Relaxed crystal structures

TaBe8Sn3Si4As16 (I-4), relaxed in r2SCAN:
{"group": "I-4", "cell": {"a": 7.712, "c": 22.08}, "sites": [["Ta", "2a", 0, 0, 0], ["Be", "4e", 0, 0, 0.2499], ["Be", "4f", 0, 0.5, 0.0008], ["Be", "8g", 0.2491, 0.2494, 0.125], ["Sn", "2b", 0, 0, 0.5], ["Sn", "2c", 0, 0.5, 0.25], ["Sn", "2d", 0, 0.5, 0.75], ["Si", "8g", 0.2484, 0.2491, 0.3747], ["As", "8g", 0.0037, 0.7333, 0.9352], ["As", "8g", 0.0066, 0.2234, 0.1841], ["As", "8g", 0.0086, 0.223, 0.684], ["As", "8g", 0.0086, 0.7232, 0.4337]]}

MoBe8Sn4Si3As16 (I-4), relaxed in r2SCAN:
{"group": "I-4", "cell": {"a": 7.771, "c": 22.037}, "sites": [["Mo", "2a", 0, 0, 0], ["Be", "4e", 0, 0, 0.248], ["Be", "4f", 0, 0.5, 0], ["Be", "8g", 0.246, 0.2463, 0.3736], ["Sn", "8g", 0.2481, 0.2499, 0.6252], ["Si", "2b", 0, 0, 0.5], ["Si", "2c", 0, 0.5, 0.25], ["Si", "2d", 0, 0.5, 0.75], ["As", "8g", 0.0261, 0.2563, 0.4411], ["As", "8g", 0.0259, 0.7592, 0.6927], ["As", "8g", 0.0267, 0.7553, 0.1905], ["As", "8g", 0.0302, 0.2646, 0.9389]]}

MoBe8Sn4Si3As16 (I-4), relaxed in HSEsol:
{"group": "I-4", "cell": {"a": 7.706, "c": 21.79}, "sites": [["Mo", "2a", 0, 0, 0], ["Be", "4e", 0, 0, 0.248], ["Be", "4f", 0, 0.5, 0.0003], ["Be", "8g", 0.2459, 0.2462, 0.3736], ["Sn", "8g", 0.2483, 0.2498, 0.6252], ["Si", "2b", 0, 0, 0.5], ["Si", "2c", 0, 0.5, 0.25], ["Si", "2d", 0, 0.5, 0.75], ["As", "8g", 0.0262, 0.2567, 0.4411], ["As", "8g", 0.0257, 0.7597, 0.6926], ["As", "8g", 0.0267, 0.7559, 0.1903], ["As", "8g", 0.0303, 0.265, 0.9389]]}

RhBe8Sn3Si4As16 (I-4), relaxed in r2SCAN:
{"group": "I-4", "cell": {"a": 7.701, "c": 21.751}, "sites": [["Rh", "2a", 0, 0, 0], ["Be", "4e", 0, 0, 0.2522], ["Be", "4f", 0, 0.5, 0.0023], ["Be", "8g", 0.246, 0.2468, 0.1233], ["Sn", "2b", 0, 0, 0.5], ["Sn", "2c", 0, 0.5, 0.25], ["Sn", "2d", 0, 0.5, 0.75], ["Si", "8g", 0.2451, 0.2484, 0.8771], ["As", "8g", 0.0065, 0.2206, 0.1843], ["As", "8g", 0.0071, 0.7231, 0.4333], ["As", "8g", 0.0082, 0.2272, 0.6816], ["As", "8g", 0.0083, 0.7369, 0.9406]]}

WBe8Sn3Si4As16 (I-4), relaxed in r2SCAN:
{"group": "I-4", "cell": {"a": 7.716, "c": 21.932}, "sites": [["W", "2a", 0, 0, 0], ["Be", "4e", 0, 0, 0.251], ["Be", "4f", 0, 0.5, 0.0008], ["Be", "8g", 0.2482, 0.2488, 0.1243], ["Sn", "2b", 0, 0, 0.5], ["Sn", "2c", 0, 0.5, 0.25], ["Sn", "2d", 0, 0.5, 0.75], ["Si", "8g", 0.2491, 0.7506, 0.1247], ["As", "8g", 0.005, 0.7347, 0.9372], ["As", "8g", 0.0072, 0.2223, 0.1843], ["As", "8g", 0.008, 0.2248, 0.683], ["As", "8g", 0.0075, 0.7228, 0.4337]]}

NbBe8Sn3Si4As16 (I-4), relaxed in r2SCAN:
{"group": "I-4", "cell": {"a": 7.711, "c": 22.086}, "sites": [["Nb", "2a", 0, 0, 0], ["Be", "4e", 0, 0, 0.2498], ["Be", "4f", 0, 0.5, 0.0007], ["Be", "8g", 0.2494, 0.2495, 0.1251], ["Sn", "2b", 0, 0, 0.5], ["Sn", "2c", 0, 0.5, 0.25], ["Sn", "2d", 0, 0.5, 0.75], ["Si", "8g", 0.2484, 0.2489, 0.3748], ["As", "8g", 0.0039, 0.7321, 0.9346], ["As", "8g", 0.0064, 0.2235, 0.184], ["As", "8g", 0.0084, 0.2228, 0.6841], ["As", "8g", 0.0085, 0.7232, 0.4338]]}

PdBe8Sn3Si4As16 (I-4), relaxed in r2SCAN:
{"group": "I-4", "cell": {"a": 7.714, "c": 21.718}, "sites": [["Pd", "2a", 0, 0, 0], ["Be", "4e", 0, 0, 0.2514], ["Be", "4f", 0, 0.5, 0.0038], ["Be", "8g", 0.2459, 0.2474, 0.8768], ["Sn", "2b", 0, 0, 0.5], ["Sn", "2c", 0, 0.5, 0.25], ["Sn", "2d", 0, 0.5, 0.75], ["Si", "8g", 0.2441, 0.7494, 0.8774], ["As", "8g", 0.0058, 0.7793, 0.1836], ["As", "8g", 0.0069, 0.2754, 0.4328], ["As", "8g", 0.0084, 0.7738, 0.6823], ["As", "8g", 0.0088, 0.2721, 0.9404]]}

PtBe8Sn3Si4As16 (I-4), relaxed in r2SCAN:
{"group": "I-4", "cell": {"a": 7.723, "c": 21.673}, "sites": [["Pt", "2a", 0, 0, 0], ["Be", "4e", 0, 0, 0.2517], ["Be", "4f", 0, 0.5, 0.0035], ["Be", "8g", 0.2463, 0.2469, 0.8769], ["Sn", "2b", 0, 0, 0.5], ["Sn", "2c", 0, 0.5, 0.25], ["Sn", "2d", 0, 0.5, 0.75], ["Si", "8g", 0.2443, 0.75, 0.8775], ["As", "8g", 0.0058, 0.7795, 0.1837], ["As", "8g", 0.0069, 0.2756, 0.433], ["As", "8g", 0.0083, 0.7732, 0.682], ["As", "8g", 0.0089, 0.2696, 0.9411]]}

AuBe8Sn3Si4As16 (I-4), relaxed in r2SCAN:
{"group": "I-4", "cell": {"a": 7.69, "c": 21.986}, "sites": [["Au", "2a", 0, 0, 0], ["Be", "4e", 0, 0, 0.2495], ["Be", "4f", 0, 0.5, 0.0041], ["Be", "8g", 0.2475, 0.2507, 0.8757], ["Sn", "2b", 0, 0, 0.5], ["Sn", "2c", 0, 0.5, 0.25], ["Sn", "2d", 0, 0.5, 0.75], ["Si", "8g", 0.2459, 0.7471, 0.876], ["As", "8g", 0.0064, 0.7782, 0.1832], ["As", "8g", 0.0068, 0.2747, 0.4328], ["As", "8g", 0.0083, 0.7772, 0.6843], ["As", "8g", 0.0086, 0.2799, 0.9364]]}

AgBe8Sn3Si4As16 (I-4), relaxed in r2SCAN:
{"group": "I-4", "cell": {"a": 7.675, "c": 22.128}, "sites": [["Ag", "2a", 0, 0, 0], ["Be", "4e", 0, 0, 0.2484], ["Be", "4f", 0, 0.5, 0.0052], ["Be", "8g", 0.2472, 0.2524, 0.6249], ["Sn", "2b", 0, 0, 0.5], ["Sn", "2c", 0, 0.5, 0.25], ["Sn", "2d", 0, 0.5, 0.75], ["Si", "8g", 0.2451, 0.7466, 0.6246], ["As", "8g", 0.0062, 0.2222, 0.1828], ["As", "8g", 0.007, 0.7262, 0.4324], ["As", "8g", 0.0082, 0.7135, 0.9347], ["As", "8g", 0.0085, 0.2211, 0.6854]]}
